Relaxed structures: Fm-3m Co2FeAl(110) on F-43m BeS(110)

3 cells of Co2FeAl(110) on 4 of BeS(110), with [1-1-2] along [1-10]; the film is strained by −0.5% and −0.5% in the plane and +0.5% along its normal. The learned potential PET-MAD placed the film on the substrate, for up to three pairs of terminations. DFT then relaxed up to 6 Å on each side of the interface, with the rest of the substrate held and the rest of the film rigid, and the same atoms of each slab alone.

The interface (18 Al, 44 Be, 36 Co, 18 Fe and 44 S atoms), relaxed in r2SCAN+rVV10:
160
Lattice="6.8798 0 0 0 9.7294 0 0 0 43.2" pbc="T T F"
S 1.717 3.59 6.963
S 5.157 3.59 6.963
S 1.717 8.455 6.963
S 5.157 8.455 6.963
Be 3.438 4.526 7.454
Be 6.877 4.526 7.454
Be 3.438 9.39 7.454
Be 6.877 9.39 7.454
Be 1.722 2.434 8.713
Be 5.162 2.434 8.713
Be 1.722 7.299 8.713
Be 5.162 7.299 8.713
S 0.002 1.22 8.771
S 3.441 1.22 8.771
S 0.002 6.085 8.771
S 3.441 6.085 8.771
S 1.72 3.641 10.469
S 5.16 3.641 10.469
Be 0.001 4.861 10.499
Be 3.441 4.861 10.499
S 1.72 8.506 10.469
S 5.16 8.506 10.469
Be 0.001 9.726 10.499
Be 3.441 9.726 10.499
S 0 1.216 12.192
S 3.44 1.216 12.192
Be 1.72 2.432 12.192
Be 5.16 2.432 12.192
S 0 6.081 12.192
S 3.44 6.081 12.192
Be 1.72 7.297 12.192
Be 5.16 7.297 12.192
Be 0 0 13.912
Be 3.44 0 13.912
S 1.72 3.649 13.912
S 5.16 3.649 13.912
Be 0 4.865 13.912
Be 3.44 4.865 13.912
S 1.72 8.513 13.912
S 5.16 8.513 13.912
S 0 1.216 15.632
S 3.44 1.216 15.632
Be 1.72 2.432 15.632
Be 5.16 2.432 15.632
S 0 6.081 15.632
S 3.44 6.081 15.632
Be 1.72 7.297 15.632
Be 5.16 7.297 15.632
Be 0 0 17.352
Be 3.44 0 17.352
S 1.72 3.649 17.352
S 5.16 3.649 17.352
Be 0 4.865 17.352
Be 3.44 4.865 17.352
S 1.72 8.513 17.352
S 5.16 8.513 17.352
S 0 1.216 19.072
S 3.44 1.216 19.072
Be 1.72 2.432 19.072
Be 5.16 2.432 19.072
S 0 6.081 19.072
S 3.44 6.081 19.072
Be 1.72 7.297 19.072
Be 5.16 7.297 19.072
Be 3.439 0.001 20.797
S 5.159 3.641 20.796
S 1.72 3.657 20.777
Be 3.446 4.864 20.796
Be 6.871 4.861 20.788
S 1.72 8.511 20.777
S 5.159 8.514 20.796
Be 0.001 9.725 20.785
S 0.008 1.221 22.495
S 3.434 1.223 22.526
Be 1.722 2.425 22.465
Be 5.169 2.391 22.496
S 3.452 6.082 22.518
S 6.866 6.078 22.503
Be 1.72 7.257 22.457
Be 5.167 7.275 22.501
S 1.693 3.687 24.146
S 1.7 8.475 24.13
S 5.14 3.584 24.233
Be 3.397 4.92 24.246
Be 6.857 4.859 24.191
S 5.14 8.518 24.215
Be 0.006 9.712 24.154
Be 3.375 9.728 24.216
Co 1.526 2.733 26.193
Fe 1.513 5.232 26.226
Al 6.129 6.79 26.229
Co 1.531 7.601 26.248
Al 1.506 0.312 26.285
Co 3.752 1.174 26.27
Fe 6.092 1.946 26.3
Co 6.089 4.402 26.261
Co 3.761 6.04 26.302
Fe 3.777 8.491 26.333
Co 6.076 9.295 26.259
Al 3.781 3.635 26.375
Co 0.34 1.159 28.233
Al 0.363 3.589 28.24
Co 0.364 6.008 28.232
Co 4.944 7.639 28.228
Fe 0.354 8.44 28.246
Al 4.935 0.343 28.278
Fe 2.629 1.977 28.27
Co 4.951 2.775 28.254
Co 2.628 4.41 28.284
Fe 4.943 5.218 28.262
Al 2.638 6.833 28.285
Co 2.652 9.262 28.266
Al 1.493 0.347 30.267
Co 3.785 1.154 30.259
Fe 6.085 1.965 30.276
Co 1.488 2.778 30.262
Al 3.79 3.587 30.272
Co 6.088 4.392 30.258
Fe 1.491 5.211 30.274
Co 3.796 6.021 30.264
Al 6.091 6.827 30.259
Co 1.498 7.643 30.265
Fe 3.796 8.448 30.278
Co 6.086 9.262 30.257
Al 4.937 0.343 32.269
Co 0.35 1.154 32.269
Fe 2.644 1.965 32.269
Co 4.937 2.775 32.269
Al 0.35 3.586 32.269
Co 2.644 4.397 32.269
Fe 4.937 5.208 32.269
Co 0.35 6.018 32.269
Al 2.644 6.829 32.269
Co 4.937 7.64 32.269
Fe 0.35 8.451 32.269
Co 2.644 9.262 32.269
Al 1.497 0.343 34.275
Co 3.79 1.154 34.275
Fe 6.083 1.965 34.275
Co 1.497 2.775 34.275
Al 3.79 3.586 34.275
Co 6.083 4.397 34.275
Fe 1.497 5.208 34.275
Co 3.79 6.018 34.275
Al 6.083 6.829 34.275
Co 1.497 7.64 34.275
Fe 3.79 8.451 34.275
Co 6.083 9.262 34.275
Al 4.937 0.343 36.281
Co 0.35 1.154 36.281
Fe 2.644 1.965 36.281
Co 4.937 2.775 36.281
Al 0.35 3.586 36.281
Co 2.644 4.397 36.281
Fe 4.937 5.208 36.281
Co 0.35 6.018 36.281
Al 2.644 6.829 36.281
Co 4.937 7.64 36.281
Fe 0.35 8.451 36.281
Co 2.644 9.262 36.281

The strained slab of Fm-3m Co2FeAl(110) alone (18 Al, 36 Co and 18 Fe atoms), relaxed in r2SCAN+rVV10:
72
Lattice="6.8798 0 0 0 9.7294 0 0 0 23.04" pbc="T T F"
Al 1.443 0.246 6.461
Co 3.741 1.051 6.517
Co 1.438 2.683 6.517
Al 3.736 3.489 6.461
Co 6.034 4.294 6.517
Co 3.731 5.926 6.517
Al 6.029 6.732 6.461
Co 1.448 7.537 6.517
Co 6.024 9.17 6.517
Fe 6.029 1.867 6.61
Fe 1.443 5.11 6.61
Fe 3.736 8.354 6.61
Al 4.883 0.246 8.531
Co 0.3 1.05 8.513
Fe 2.59 1.867 8.498
Co 4.879 2.684 8.513
Al 0.296 3.489 8.531
Co 2.593 4.293 8.513
Fe 4.883 5.11 8.498
Co 0.292 5.927 8.513
Al 2.59 6.732 8.531
Co 4.887 7.537 8.513
Fe 0.296 8.354 8.498
Co 2.586 9.17 8.513
Al 1.443 0.246 10.526
Co 3.735 1.055 10.518
Fe 6.029 1.867 10.525
Co 1.444 2.679 10.518
Al 3.736 3.489 10.526
Co 6.028 4.298 10.518
Fe 1.443 5.11 10.525
Co 3.738 5.923 10.518
Al 6.029 6.732 10.526
Co 1.441 7.541 10.518
Fe 3.736 8.354 10.525
Co 6.031 9.166 10.518
Al 4.883 0.246 12.523
Co 0.296 1.057 12.523
Fe 2.59 1.867 12.523
Co 4.883 2.678 12.523
Al 0.296 3.489 12.523
Co 2.59 4.3 12.523
Fe 4.883 5.11 12.523
Co 0.296 5.921 12.523
Al 2.59 6.732 12.523
Co 4.883 7.543 12.523
Fe 0.296 8.354 12.523
Co 2.59 9.164 12.523
Al 1.443 0.246 14.528
Co 3.736 1.057 14.528
Fe 6.029 1.867 14.528
Co 1.443 2.678 14.528
Al 3.736 3.489 14.528
Co 6.029 4.3 14.528
Fe 1.443 5.11 14.528
Co 3.736 5.921 14.528
Al 6.029 6.732 14.528
Co 1.443 7.543 14.528
Fe 3.736 8.354 14.528
Co 6.029 9.164 14.528
Al 4.883 0.246 16.534
Co 0.296 1.057 16.534
Fe 2.59 1.867 16.534
Co 4.883 2.678 16.534
Al 0.296 3.489 16.534
Co 2.59 4.3 16.534
Fe 4.883 5.11 16.534
Co 0.296 5.921 16.534
Al 2.59 6.732 16.534
Co 4.883 7.543 16.534
Fe 0.296 8.354 16.534
Co 2.59 9.164 16.534
